Relaxed surfaces of HfGaGe (Cmcm)

Miller indices refer to the conventional cell with roughly a = 3.8 Å, b = 14.8 Å, c = 3.8 Å. A slab's termination, or an adsorbate's site, needn't be the most stable one. Unless it was free, the lattice is the bulk crystal's, which may come from another functional.

A (010) slab (2 Ga, 2 Ge and 2 Hf atoms), relaxed in r2SCAN:
6
Lattice="3.8071 0 0 0 3.7828 0 0 0 20.3799" pbc="T T F"
Ge 0 2.837 7.525
Hf 1.904 0.946 7.903
Ga 0 0.946 10.188
Ga 1.904 2.837 10.192
Hf 0 2.837 12.477
Ge 1.904 0.946 12.855

A (010) slab with O added as an adsorbate (4 Ga, 4 Ge, 4 Hf and 1 O atoms), relaxed in r2SCAN with the first 8 atoms held:
13
Lattice="3.8071 3.7828 0 -3.8071 3.7828 0 0 0 20.3799" pbc="T T F"
Ge 0 2.837 6.275
Ge 0 6.62 6.275
Hf -1.904 4.728 6.653
Hf 1.904 4.728 6.653
Ga 0 0.946 8.938
Ga -1.904 2.837 8.942
Ga 1.904 2.837 8.942
Ga 0 4.728 8.938
Hf -0.005 3.165 11.292
Hf -0.005 6.292 11.292
Ge -2.321 4.728 11.45
Ge 2.449 4.728 11.829
O 0.543 4.728 12.481

A (010) slab with O added as an adsorbate (4 Ga, 4 Ge, 4 Hf and 1 O atoms), relaxed in r2SCAN with the first 8 atoms held:
13
Lattice="3.8071 3.7828 0 -3.8071 3.7828 0 0 0 20.3799" pbc="T T F"
Ge 0 2.837 6.275
Ge 0 6.62 6.275
Hf -1.904 4.728 6.653
Hf 1.904 4.728 6.653
Ga 0 0.946 8.938
Ga -1.904 2.837 8.942
Ga 1.904 2.837 8.942
Ga 0 4.728 8.938
Hf 0.073 6.576 11.143
Ge 1.908 4.663 11.403
Hf -0.074 2.847 11.466
Ge -1.896 4.777 11.911
O 0.76 1.98 12.977

A (010) slab with O added as an adsorbate (4 Ga, 4 Ge, 4 Hf and 1 O atoms), relaxed in r2SCAN with the first 8 atoms held:
13
Lattice="3.8071 3.7828 0 -3.8071 3.7828 0 0 0 20.3799" pbc="T T F"
Ge 0 2.837 6.275
Ge 0 6.62 6.275
Hf -1.904 4.728 6.653
Hf 1.904 4.728 6.653
Ga 0 0.946 8.938
Ga -1.904 2.837 8.942
Ga 1.904 2.837 8.942
Ga 0 4.728 8.938
Hf 0 6.62 11.18
Ge -1.904 4.728 11.446
Ge 1.904 4.728 11.446
Hf 0 2.837 11.698
O 0 2.837 13.473

A (010) slab (4 Ga, 4 Ge and 4 Hf atoms), relaxed in r2SCAN with the first 8 atoms held:
12
Lattice="3.8071 3.7828 0 -3.8071 3.7828 0 0 0 20.3799" pbc="T T F"
Ge 0 2.837 6.275
Ge 0 6.62 6.275
Hf -1.904 4.728 6.653
Hf 1.904 4.728 6.653
Ga 0 0.946 8.938
Ga -1.904 2.837 8.942
Ga 1.904 2.837 8.942
Ga 0 4.728 8.938
Hf 0.011 2.838 11.234
Hf 0.011 6.619 11.234
Ge -1.891 4.728 11.617
Ge 1.916 4.728 11.615
